Relaxed structures from a DFT study of an O vacancy in a stack of monoclinic ZrO2(010) between TiN(001) electrodes

They can include metastable forms and reference structures, such as a clean host or a free molecule. Learned potentials proposed many of the starting structures, and made any amorphous part.

A periodic cell (N60O111Ti60Zr56, net moment 0.6 μB), relaxed in r2SCAN:
287
Lattice="10.6607 0 0 3.6445 10.1684 0 0.1102 0.0105 29.9772" pbc="T T T"
Ti 9.605 1.462 0.022
Ti 5.572 2.363 0.035
N 5.862 4.4 0.049
N 12.347 5.229 0.047
Ti 10.262 5.698 0.032
N 8.217 6.084 0.005
Ti 4.469 8.95 0.044
Ti 3.162 0.585 0.079
N 7.59 1.879 0.071
Ti 7.898 3.983 0.102
Ti 3.787 4.831 0.051
Ti 6.177 6.483 0.056
Ti 12.639 7.252 0.084
N 10.609 7.768 0.067
Ti 8.542 8.132 0.086
N 6.47 8.628 0.065
Ti 10.873 9.933 0.102
Ti 5.213 0.16 2.112
N 3.137 0.587 2.102
Ti 1.064 0.995 2.063
N 9.662 1.427 2.098
N 5.521 2.283 2.115
Ti 3.441 2.721 2.107
N 1.387 3.114 2.084
Ti 9.992 3.529 2.059
N 7.921 3.971 2.114
N 3.767 4.817 2.115
Ti 12.352 5.229 2.135
N 10.29 5.655 2.121
N 6.157 6.508 2.12
Ti 4.087 6.925 2.136
N 12.678 7.35 2.129
Ti 10.618 7.765 2.147
N 8.542 8.206 2.137
Ti 6.466 8.63 2.139
N 4.399 9.047 2.098
Ti 12.984 9.484 2.064
Ti 7.601 1.856 2.157
Ti 5.837 4.389 2.151
Ti 8.225 6.095 2.159
N 10.924 9.898 2.15
N 5.208 0.159 4.22
Ti 3.13 0.588 4.195
N 1.07 1.005 4.197
Ti 9.671 1.424 4.22
N 7.596 1.849 4.243
Ti 5.522 2.278 4.227
N 3.454 2.699 4.205
Ti 1.373 3.121 4.232
N 9.981 3.54 4.23
Ti 7.927 3.959 4.241
N 5.843 4.389 4.239
Ti 3.768 4.81 4.219
N 12.362 5.237 4.245
Ti 10.299 5.648 4.247
N 8.228 6.083 4.238
Ti 6.16 6.504 4.231
N 4.089 6.934 4.217
Ti 12.672 7.366 4.231
Ti 8.549 8.208 4.234
N 6.472 8.632 4.229
Ti 4.386 9.069 4.216
N 12.995 9.478 4.231
Ti 10.944 9.893 4.246
N 10.61 7.779 4.257
Ti 5.202 0.169 6.312
N 3.136 0.581 6.326
Ti 1.07 1.019 6.323
Ti 7.59 1.827 6.332
Ti 3.456 2.678 6.298
N 1.387 3.123 6.335
N 7.912 3.955 6.333
N 3.776 4.816 6.309
Ti 8.236 6.077 6.32
N 6.162 6.516 6.318
Ti 4.085 6.949 6.292
N 12.682 7.364 6.341
N 8.538 8.206 6.34
Ti 6.477 8.633 6.323
N 4.407 9.065 6.323
N 10.925 9.897 6.344
N 9.665 1.427 6.354
N 5.525 2.269 6.354
Ti 9.975 3.541 6.404
Ti 5.844 4.393 6.352
Ti 12.374 5.244 6.379
N 10.297 5.659 6.351
Ti 10.606 7.781 6.387
Ti 13.004 9.481 6.393
N 5.201 0.154 8.411
Ti 3.153 0.611 8.443
N 1.067 1.036 8.429
Ti 9.663 1.443 8.423
Ti 5.48 2.213 8.437
N 3.457 2.693 8.393
Ti 1.445 3.076 8.389
Ti 7.89 3.924 8.381
Ti 3.809 4.82 8.353
Ti 10.233 5.642 8.398
N 8.238 6.066 8.393
Ti 6.165 6.544 8.377
N 4.102 6.949 8.368
Ti 12.773 7.384 8.394
Ti 8.477 8.237 8.389
Ti 4.471 9.049 8.379
Ti 10.867 9.945 8.385
N 7.572 1.814 8.486
N 5.852 4.388 8.466
N 12.389 5.263 8.513
N 10.594 7.774 8.518
N 6.478 8.632 8.52
N 9.963 3.549 8.62
N 13.032 9.489 8.575
O 3.021 0.494 10.426
O 3.862 4.803 10.422
O 6.228 6.528 10.418
O 4.492 9.063 10.446
O 1.332 3.259 10.506
O 7.815 3.694 10.546
O 11.048 9.774 10.478
O 5.584 2.38 10.614
O 12.614 7.455 10.639
O 8.442 8.211 10.571
O 9.489 1.47 10.666
Zr 5.852 4.553 10.66
Zr 2.006 5.34 10.716
O 10.466 5.617 10.684
Zr 10.362 7.773 10.675
Zr 13.258 9.487 10.841
Zr 9.789 3.646 10.91
Zr 6.438 8.494 10.988
Zr 7.222 1.514 11.265
Zr 1.772 1.511 11.528
O 0.542 0.31 12.666
O 10.791 2.98 12.691
O 5.557 4.732 12.725
O 5.355 7.559 12.747
O 12.334 9.935 12.739
O 6.05 0.502 12.779
O 8.503 5.082 12.835
O 2.464 5.293 12.787
O 10.606 7.635 12.778
O 6.842 9.748 12.753
O 8.028 2.434 13
O 2.789 2.348 13.05
Zr 9.787 1.375 13.723
Zr 4.19 6.087 13.695
Zr 4.415 1.171 13.762
Zr 9.527 6.327 13.948
Zr 7.029 4.095 14.014
Zr 10.846 9.316 14.067
Zr 1.547 3.798 14.181
Zr 5.504 9.068 14.159
O 5.029 2.868 14.687
O 3.809 7.869 14.757
O 9.087 8.124 14.755
O 10.85 5.31 15.115
O 8.653 0.355 15.248
O 10.56 2.75 15.213
O 5.495 5.367 15.214
O 0.654 0.217 15.281
O 3.319 0.297 15.259
O 2.848 5.139 15.254
O 8.146 5.402 15.346
O 5.977 0.33 15.377
O 11.809 7.997 15.549
O 7.586 2.923 15.639
O 6.505 7.995 15.635
Zr 4.105 3.839 16.238
Zr 13.568 9.048 16.236
Zr 9.307 3.874 16.4
Zr 8.243 9.105 16.355
Zr 1.962 1.195 16.737
Zr 11.954 6.281 16.75
Zr 7.339 1.186 16.8
Zr 6.604 6.263 16.769
O 3.762 2.185 17.37
O 2.967 7.339 17.399
O 8.302 7.369 17.453
O 9.054 2.25 17.585
O 5.16 4.881 17.795
O 10.494 4.915 17.761
O 4.199 9.934 17.807
O 2.478 4.883 17.915
O 7.832 4.876 17.934
O 6.861 9.98 17.905
O 9.545 9.958 17.874
O 12.212 9.954 17.904
O 1.085 2.284 18.18
O 6.377 2.3 18.197
O 10.975 7.339 18.238
O 5.627 7.316 18.264
Zr 3.886 6.229 18.897
Zr 9.235 6.267 18.93
Zr 10.042 1.124 18.965
Zr 4.686 1.184 18.951
Zr 6.506 4.006 19.372
Zr 11.857 3.989 19.362
Zr 5.633 9.055 19.36
Zr 10.954 9.085 19.399
O 4.73 2.941 20.015
O 3.875 7.978 20.049
O 10.11 2.888 20.061
O 9.224 7.991 20.098
O 2.603 5.397 20.441
O 7.943 5.391 20.442
O 10.605 5.372 20.429
O 0.792 0.277 20.463
O 3.448 0.276 20.474
O 6.101 0.308 20.506
O 8.767 0.27 20.507
O 5.27 5.384 20.492
O 2.119 2.892 20.799
O 7.385 2.9 20.849
O 6.575 8.015 20.876
O 11.847 7.997 20.892
Zr 9.156 3.936 21.492
Zr 3.83 3.992 21.513
Zr 13.632 9.001 21.52
Zr 8.307 9.051 21.57
Zr 2.071 1.149 21.974
Zr 11.849 6.231 21.978
Zr 6.555 6.276 21.993
Zr 7.343 1.231 22.084
O 3.789 2.291 22.634
O 9.075 2.267 22.694
O 2.83 7.356 22.716
O 8.245 7.368 22.812
O 10.462 4.793 22.925
O 4.193 9.932 22.967
O 9.493 10.069 23.008
O 2.451 4.819 23.084
O 5.121 4.847 23.052
O 7.756 4.852 23.085
O 1.012 2.269 23.301
O 5.447 7.362 23.31
O 6.847 10.106 23.349
O 10.853 7.28 23.462
O 12.108 10.099 23.471
O 6.41 2.348 23.551
Zr 10.131 1.186 24.141
Zr 9.25 5.968 24.113
Zr 3.816 6.214 24.148
Zr 4.689 1.429 24.259
Zr 10.582 9.025 24.534
Zr 12.035 3.803 24.622
Zr 5.497 8.967 24.576
Zr 6.367 4.218 24.691
O 2.76 2.613 25.461
O 10.228 2.647 25.509
O 10.628 5.013 25.542
O 3.999 7.793 25.492
O 5.616 0.082 25.609
O 0.832 0.299 25.583
O 5.185 2.883 25.649
O 5.168 5.547 25.611
O 2.375 5.651 25.597
O 9.62 7.402 25.645
O 7.93 5.241 25.665
O 6.883 8.295 25.798
O 11.945 8.676 25.963
Zr 11.495 6.646 26.532
Zr 7.814 6.997 26.903
Zr 3.776 2.986 27.31
Zr 4.303 6.752 27.298
Zr 10.159 3.632 27.402
Zr 1.294 0.83 27.598
Zr 5.412 0.176 27.727
O 3.331 0.837 27.719
O 9.893 1.332 27.841
O 1.483 2.997 27.824
Zr 12.879 9.446 27.772
O 10.362 5.648 27.925
O 12.919 7.292 27.925
O 4.377 9.008 27.918
O 5.536 2.216 28.025
O 3.855 4.864 27.951
O 6.19 6.58 27.981
O 8.695 8.338 28.041
O 11.01 10.063 28.022
N 10.075 3.558 29.822
N 1.199 0.971 29.86
N 3.557 2.74 29.917
N 4.201 6.925 29.928
N 13.073 9.468 29.915
N 5.306 0.177 29.965
Ti 1.487 3.214 29.973

A periodic cell (N60O111Ti60Zr56, net moment 0.7 μB), relaxed in r2SCAN:
287
Lattice="10.6607 0 0 3.6445 10.1684 0 0.1102 0.0105 29.9772" pbc="T T T"
Ti 9.613 1.472 0.026
Ti 5.571 2.374 0.037
Ti 1.379 3.209 0.003
Ti 10.266 5.707 0.034
N 8.22 6.096 0.01
Ti 4.47 8.965 0.049
Ti 3.162 0.598 0.086
N 7.593 1.89 0.077
Ti 7.901 3.994 0.108
N 5.865 4.411 0.055
Ti 3.789 4.84 0.057
N 12.349 5.24 0.053
Ti 6.178 6.497 0.06
Ti 12.644 7.263 0.089
N 10.612 7.779 0.072
Ti 8.544 8.143 0.088
N 6.472 8.64 0.072
Ti 10.877 9.948 0.108
Ti 5.216 0.173 2.12
N 3.14 0.601 2.113
Ti 1.068 1.008 2.068
N 9.667 1.439 2.107
N 5.524 2.297 2.122
Ti 3.445 2.734 2.116
N 1.391 3.127 2.093
Ti 9.997 3.541 2.074
N 7.923 3.985 2.119
N 3.77 4.832 2.122
Ti 12.356 5.244 2.14
N 10.292 5.669 2.124
N 6.159 6.523 2.126
Ti 4.092 6.939 2.144
N 12.682 7.364 2.136
N 8.545 8.221 2.142
Ti 6.467 8.646 2.145
N 4.402 9.061 2.11
Ti 12.989 9.498 2.071
Ti 7.604 1.868 2.163
Ti 5.84 4.404 2.158
Ti 8.227 6.11 2.163
Ti 10.621 7.78 2.152
N 10.928 9.912 2.157
N 5.212 0.176 4.229
Ti 3.132 0.606 4.21
N 1.074 1.023 4.217
Ti 9.678 1.436 4.238
Ti 5.526 2.293 4.237
N 3.458 2.716 4.217
Ti 1.379 3.133 4.24
N 9.985 3.556 4.228
Ti 7.927 3.977 4.244
N 5.846 4.406 4.245
Ti 3.773 4.826 4.226
N 8.231 6.1 4.242
Ti 6.164 6.524 4.24
N 4.093 6.952 4.227
Ti 12.677 7.386 4.239
Ti 8.552 8.224 4.243
N 6.476 8.65 4.24
Ti 4.392 9.092 4.233
N 13 9.495 4.244
N 7.6 1.865 4.25
N 12.365 5.255 4.251
Ti 10.301 5.67 4.253
N 10.614 7.796 4.262
Ti 10.948 9.907 4.254
Ti 5.205 0.189 6.323
N 3.141 0.603 6.349
Ti 7.6 1.843 6.343
Ti 3.458 2.699 6.315
N 1.391 3.147 6.343
N 7.915 3.973 6.338
N 3.78 4.838 6.316
Ti 8.236 6.096 6.324
N 6.165 6.536 6.326
Ti 4.091 6.974 6.306
N 8.543 8.224 6.346
Ti 6.481 8.653 6.343
N 4.413 9.09 6.341
Ti 1.08 1.046 6.357
N 9.673 1.446 6.369
N 5.53 2.288 6.362
Ti 9.977 3.558 6.38
Ti 5.842 4.411 6.357
Ti 12.383 5.264 6.388
N 10.3 5.677 6.354
N 12.688 7.385 6.351
Ti 10.612 7.803 6.391
Ti 13.013 9.5 6.411
N 10.931 9.915 6.352
N 5.211 0.173 8.425
Ti 9.672 1.499 8.439
Ti 5.49 2.233 8.44
N 3.46 2.724 8.407
Ti 1.414 3.144 8.397
Ti 7.912 3.935 8.386
Ti 3.806 4.839 8.362
Ti 10.233 5.637 8.392
N 8.241 6.08 8.394
Ti 6.17 6.563 8.384
N 4.108 6.979 8.395
Ti 12.778 7.39 8.406
Ti 8.479 8.256 8.394
Ti 4.481 9.073 8.391
Ti 10.869 9.964 8.392
Ti 3.178 0.637 8.466
N 1.082 1.082 8.521
N 7.583 1.827 8.51
N 5.858 4.404 8.465
N 12.386 5.285 8.516
N 10.599 7.786 8.527
N 6.482 8.657 8.541
N 9.96 3.574 8.576
N 13.038 9.507 8.592
O 3.856 4.826 10.432
O 6.249 6.529 10.423
O 3.073 0.519 10.489
O 11.874 3.325 10.547
O 7.804 3.685 10.534
O 4.526 9.266 10.493
O 11.056 9.786 10.484
O 5.572 2.389 10.628
Zr 5.836 4.555 10.648
O 8.449 8.219 10.559
O 9.644 1.496 10.696
Zr 1.986 5.323 10.718
O 10.44 5.632 10.687
O 12.617 7.453 10.653
Zr 10.356 7.778 10.675
Zr 13.22 9.465 10.832
Zr 6.457 8.485 10.999
Zr 1.503 1.395 11.22
Zr 9.695 3.739 11.17
Zr 7.199 1.516 11.274
O 0.601 0.292 12.738
O 5.619 4.736 12.712
O 5.25 7.54 12.692
O 12.348 9.943 12.743
O 6.042 0.523 12.771
O 10.715 2.989 12.821
O 8.64 5.024 12.779
O 2.473 5.249 12.786
O 10.611 7.635 12.772
O 6.96 9.519 12.789
O 2.659 2.228 12.892
O 8.073 2.451 12.936
Zr 4.281 1.168 13.613
Zr 4.199 6.049 13.692
Zr 9.853 1.297 13.783
Zr 7.06 4.053 13.994
Zr 9.595 6.307 13.967
Zr 1.635 3.7 14.13
Zr 5.495 9.013 14.137
Zr 10.827 9.318 14.072
O 5.037 2.82 14.604
O 3.841 7.784 14.799
O 9.129 8.08 14.785
O 10.872 5.225 15.101
O 3.295 0.307 15.202
O 2.881 5.074 15.249
O 5.539 5.313 15.196
O 0.628 0.126 15.274
O 8.655 0.309 15.255
O 8.179 5.359 15.296
O 5.999 0.288 15.397
O 10.763 2.628 15.357
O 11.823 7.937 15.523
O 7.655 2.866 15.582
O 6.531 7.964 15.598
Zr 4.163 3.776 16.189
Zr 13.563 8.991 16.245
Zr 8.223 9.111 16.329
Zr 9.357 3.824 16.378
Zr 1.912 1.26 16.646
Zr 11.961 6.232 16.743
Zr 7.337 1.149 16.798
Zr 6.615 6.243 16.754
O 3.747 2.164 17.335
O 2.952 7.302 17.413
O 8.292 7.361 17.443
O 9.055 2.231 17.585
O 5.164 4.859 17.774
O 10.494 4.883 17.75
O 4.167 9.911 17.804
O 7.841 4.849 17.897
O 2.47 4.856 17.922
O 9.524 9.941 17.881
O 12.192 9.928 17.9
O 6.833 9.974 17.858
O 6.351 2.297 18.144
O 1.102 2.251 18.197
O 5.62 7.298 18.232
O 10.967 7.312 18.218
Zr 4.659 1.168 18.919
Zr 3.891 6.193 18.888
Zr 9.232 6.249 18.904
Zr 10.041 1.098 18.962
Zr 6.506 3.985 19.348
Zr 5.627 9.05 19.316
Zr 11.859 3.964 19.363
Zr 10.942 9.058 19.393
O 4.728 2.922 19.996
O 3.88 7.951 20.035
O 10.112 2.866 20.06
O 9.224 7.964 20.09
O 3.442 0.262 20.448
O 2.607 5.374 20.443
O 7.939 5.37 20.417
O 10.604 5.353 20.421
O 8.765 0.246 20.504
O 0.791 0.253 20.455
O 6.096 0.287 20.499
O 5.276 5.36 20.476
O 2.121 2.874 20.802
O 7.386 2.876 20.825
O 6.575 8.002 20.851
O 11.85 7.973 20.879
Zr 9.152 3.924 21.477
Zr 3.835 3.97 21.505
Zr 13.64 8.974 21.5
Zr 8.302 9.039 21.55
Zr 2.066 1.13 21.965
Zr 11.848 6.212 21.97
Zr 6.554 6.269 21.973
Zr 7.343 1.213 22.07
O 3.788 2.273 22.629
O 9.072 2.255 22.684
O 2.828 7.34 22.712
O 8.244 7.355 22.796
O 10.458 4.78 22.92
O 5.118 4.837 23.043
O 4.186 9.918 22.961
O 9.49 10.055 23.002
O 2.451 4.804 23.083
O 7.753 4.842 23.071
O 1.013 2.254 23.297
O 5.446 7.349 23.3
O 6.845 10.089 23.333
O 6.41 2.337 23.538
O 10.854 7.268 23.459
O 12.101 10.094 23.476
Zr 10.126 1.178 24.131
Zr 9.246 5.96 24.104
Zr 3.814 6.201 24.141
Zr 4.697 1.411 24.246
Zr 10.582 9.016 24.528
Zr 12.028 3.794 24.614
Zr 5.492 8.957 24.563
Zr 6.364 4.211 24.678
O 2.742 2.61 25.473
O 10.223 2.637 25.506
O 10.624 5.004 25.544
O 4 7.785 25.487
O 5.619 0.074 25.609
O 0.833 0.291 25.578
O 5.176 2.871 25.634
O 5.163 5.534 25.608
O 2.373 5.645 25.594
O 9.619 7.393 25.642
O 7.922 5.243 25.654
O 6.881 8.294 25.789
O 11.94 8.674 25.969
Zr 11.497 6.642 26.529
Zr 7.816 7.003 26.896
Zr 3.775 2.993 27.302
Zr 4.305 6.752 27.294
Zr 10.161 3.632 27.397
Zr 1.295 0.835 27.582
Zr 5.416 0.184 27.725
O 3.331 0.847 27.726
O 9.899 1.337 27.845
O 1.481 3.002 27.832
Zr 12.879 9.448 27.774
O 10.368 5.649 27.927
O 12.922 7.295 27.927
O 4.377 9.017 27.921
O 5.535 2.226 28.025
O 3.856 4.868 27.956
O 6.191 6.589 27.981
O 8.691 8.347 28.04
O 11.013 10.075 28.028
N 10.077 3.568 29.83
N 1.201 0.981 29.866
N 3.56 2.75 29.925
N 4.204 6.936 29.937
N 13.074 9.478 29.92
N 5.309 0.189 29.969

A periodic cell (N60O111Ti60Zr56, net moment 0.6 μB), relaxed in r2SCAN:
287
Lattice="10.6607 0 0 3.6445 10.1684 0 0.1102 0.0105 29.9772" pbc="T T T"
Ti 9.615 1.478 0.027
Ti 5.575 2.381 0.039
Ti 1.382 3.216 0.003
Ti 10.269 5.714 0.035
N 8.223 6.102 0.01
Ti 3.165 0.604 0.086
N 7.596 1.896 0.078
Ti 7.904 4 0.109
N 5.868 4.417 0.056
Ti 3.792 4.846 0.058
N 12.352 5.246 0.053
Ti 6.181 6.503 0.061
Ti 12.647 7.269 0.09
N 10.615 7.785 0.073
Ti 8.546 8.15 0.089
N 6.476 8.646 0.073
Ti 4.474 8.971 0.05
Ti 10.88 9.953 0.109
Ti 5.219 0.18 2.12
N 3.143 0.608 2.113
Ti 1.07 1.015 2.068
N 9.67 1.446 2.107
N 5.527 2.303 2.123
Ti 3.447 2.74 2.116
N 1.393 3.133 2.093
Ti 10 3.547 2.073
N 7.926 3.991 2.119
N 3.773 4.838 2.123
Ti 12.359 5.25 2.141
N 10.295 5.675 2.126
N 6.162 6.529 2.127
Ti 4.094 6.945 2.145
N 12.685 7.37 2.137
N 8.548 8.227 2.143
Ti 6.47 8.652 2.146
N 4.405 9.068 2.11
Ti 12.992 9.504 2.071
Ti 7.608 1.874 2.163
Ti 5.843 4.41 2.159
Ti 8.23 6.116 2.164
Ti 10.624 7.786 2.153
N 10.931 9.918 2.158
N 5.215 0.182 4.229
Ti 3.135 0.612 4.209
N 1.077 1.029 4.217
Ti 9.681 1.443 4.237
Ti 5.529 2.299 4.237
N 3.461 2.722 4.217
Ti 1.382 3.14 4.241
N 9.987 3.563 4.23
Ti 7.93 3.983 4.245
N 5.849 4.412 4.246
Ti 3.776 4.832 4.226
N 8.234 6.107 4.243
Ti 6.167 6.53 4.241
N 4.096 6.958 4.228
Ti 12.68 7.391 4.24
Ti 8.554 8.231 4.243
N 6.478 8.657 4.24
Ti 4.395 9.097 4.233
N 13.003 9.501 4.243
N 7.603 1.871 4.251
N 12.368 5.261 4.252
Ti 10.304 5.676 4.254
N 10.616 7.802 4.263
Ti 10.951 9.914 4.254
Ti 5.207 0.195 6.323
N 3.144 0.609 6.349
Ti 7.602 1.849 6.342
Ti 3.461 2.705 6.314
N 1.394 3.153 6.343
N 7.918 3.979 6.339
N 3.782 4.844 6.316
Ti 8.239 6.102 6.325
N 6.168 6.542 6.327
Ti 4.094 6.981 6.306
N 8.545 8.231 6.346
Ti 6.483 8.66 6.343
N 4.415 9.096 6.34
Ti 1.083 1.052 6.355
N 9.675 1.452 6.369
N 5.533 2.294 6.362
Ti 9.98 3.564 6.385
Ti 5.845 4.418 6.358
Ti 12.386 5.27 6.388
N 10.303 5.683 6.355
N 12.691 7.391 6.351
Ti 10.615 7.809 6.391
Ti 13.015 9.507 6.41
N 10.933 9.921 6.352
N 5.213 0.179 8.425
Ti 9.673 1.501 8.439
Ti 5.492 2.239 8.44
N 3.463 2.729 8.406
Ti 1.421 3.146 8.397
Ti 7.912 3.941 8.386
Ti 3.811 4.843 8.362
Ti 10.235 5.647 8.393
N 8.244 6.087 8.395
Ti 6.171 6.57 8.385
N 4.111 6.985 8.394
Ti 12.783 7.399 8.405
Ti 8.481 8.261 8.395
Ti 4.483 9.083 8.391
Ti 10.872 9.971 8.391
Ti 3.18 0.643 8.469
N 1.084 1.086 8.511
N 7.585 1.833 8.506
N 5.861 4.411 8.467
N 12.39 5.293 8.516
N 10.601 7.793 8.527
N 6.484 8.664 8.541
N 9.961 3.581 8.588
N 13.041 9.514 8.592
O 3.861 4.833 10.433
O 6.25 6.536 10.425
O 3.07 0.527 10.49
O 1.231 3.329 10.533
O 7.806 3.685 10.539
O 4.527 9.266 10.489
O 11.058 9.794 10.482
O 5.574 2.394 10.628
Zr 5.841 4.561 10.649
O 8.451 8.226 10.56
O 9.639 1.499 10.693
Zr 1.993 5.334 10.716
O 10.447 5.642 10.684
O 12.621 7.462 10.654
Zr 10.359 7.788 10.675
Zr 13.227 9.474 10.838
Zr 6.457 8.493 10.999
Zr 9.709 3.743 11.136
Zr 1.511 1.411 11.245
Zr 7.199 1.52 11.278
O 0.585 0.287 12.735
O 5.615 4.743 12.715
O 5.25 7.546 12.697
O 12.336 9.947 12.74
O 6.036 0.524 12.771
O 10.731 2.977 12.777
O 8.641 5.015 12.78
O 2.47 5.25 12.788
O 10.61 7.639 12.771
O 6.951 9.531 12.79
O 2.659 2.23 12.901
O 8.061 2.444 12.958
Zr 4.286 1.171 13.623
Zr 4.195 6.056 13.694
Zr 9.838 1.313 13.774
Zr 7.054 4.053 13.997
Zr 9.587 6.308 13.958
Zr 1.616 3.71 14.13
Zr 5.49 9.024 14.139
Zr 10.828 9.322 14.072
O 5.025 2.829 14.606
O 3.834 7.801 14.797
O 9.125 8.084 14.78
O 10.872 5.251 15.101
O 3.304 0.302 15.211
O 5.524 5.321 15.201
O 0.635 0.152 15.284
O 8.655 0.321 15.255
O 10.685 2.67 15.302
O 2.869 5.079 15.251
O 8.169 5.367 15.293
O 6 0.293 15.397
O 11.823 7.953 15.53
O 7.62 2.883 15.607
O 6.525 7.97 15.606
Zr 4.15 3.782 16.193
Zr 13.563 9.003 16.245
Zr 8.233 9.107 16.329
Zr 9.341 3.835 16.382
Zr 1.94 1.213 16.688
Zr 11.961 6.24 16.741
Zr 7.337 1.154 16.801
Zr 6.611 6.246 16.755
O 3.759 2.163 17.346
O 2.956 7.308 17.412
O 8.296 7.36 17.442
O 9.057 2.232 17.583
O 10.493 4.889 17.75
O 5.163 4.859 17.779
O 4.184 9.915 17.807
O 2.471 4.861 17.921
O 7.838 4.856 17.904
O 9.532 9.941 17.881
O 12.202 9.931 17.902
O 6.843 9.97 17.872
O 1.099 2.259 18.188
O 6.364 2.291 18.168
O 5.623 7.298 18.24
O 10.971 7.316 18.223
Zr 4.673 1.169 18.932
Zr 3.89 6.197 18.889
Zr 9.234 6.252 18.908
Zr 10.044 1.104 18.963
Zr 5.631 9.043 19.334
Zr 6.508 3.99 19.353
Zr 11.86 3.968 19.362
Zr 10.948 9.061 19.394
O 4.731 2.925 20.003
O 3.882 7.954 20.041
O 10.113 2.869 20.059
O 9.226 7.969 20.093
O 2.608 5.378 20.443
O 7.942 5.374 20.423
O 10.606 5.355 20.423
O 0.795 0.256 20.458
O 3.446 0.262 20.456
O 6.101 0.29 20.503
O 8.769 0.251 20.505
O 5.277 5.364 20.482
O 2.123 2.876 20.8
O 7.388 2.882 20.834
O 6.578 8.002 20.86
O 11.852 7.977 20.884
Zr 9.156 3.927 21.481
Zr 3.835 3.975 21.508
Zr 13.64 8.98 21.506
Zr 8.308 9.04 21.558
Zr 2.07 1.134 21.968
Zr 11.851 6.215 21.973
Zr 6.557 6.267 21.98
Zr 7.347 1.217 22.074
O 3.79 2.277 22.631
O 9.077 2.258 22.687
O 2.832 7.343 22.714
O 8.248 7.357 22.802
O 10.462 4.783 22.923
O 5.122 4.839 23.047
O 4.191 9.922 22.964
O 9.494 10.058 23.005
O 2.454 4.808 23.084
O 7.757 4.844 23.077
O 1.016 2.258 23.299
O 5.45 7.351 23.304
O 6.85 10.092 23.338
O 6.414 2.339 23.544
O 10.858 7.271 23.462
O 12.107 10.094 23.475
Zr 10.132 1.18 24.135
Zr 9.25 5.963 24.108
Zr 3.818 6.204 24.145
Zr 4.699 1.415 24.25
Zr 10.587 9.019 24.531
Zr 12.032 3.797 24.618
Zr 5.499 8.959 24.568
Zr 6.368 4.213 24.684
O 2.748 2.613 25.473
O 10.23 2.641 25.508
O 10.629 5.008 25.547
O 4.004 7.789 25.489
O 5.622 0.078 25.611
O 0.84 0.294 25.58
O 5.181 2.874 25.639
O 5.167 5.538 25.611
O 2.376 5.649 25.596
O 9.624 7.397 25.644
O 7.927 5.245 25.659
O 6.887 8.292 25.793
O 11.945 8.679 25.97
Zr 11.501 6.647 26.532
Zr 7.824 7.003 26.903
Zr 3.778 2.998 27.306
Zr 4.31 6.758 27.296
Zr 10.164 3.638 27.399
Zr 1.298 0.842 27.585
Zr 5.419 0.19 27.727
O 3.335 0.852 27.726
O 9.901 1.343 27.845
O 1.485 3.009 27.831
Zr 12.882 9.454 27.776
O 10.367 5.656 27.927
O 12.926 7.3 27.928
O 4.381 9.023 27.922
O 5.539 2.232 28.027
O 3.859 4.874 27.957
O 6.195 6.594 27.983
O 8.696 8.354 28.042
O 11.016 10.081 28.028
N 10.08 3.574 29.83
N 1.204 0.988 29.866
N 3.563 2.756 29.925
N 4.207 6.942 29.937
N 13.078 9.484 29.921
N 5.312 0.195 29.97
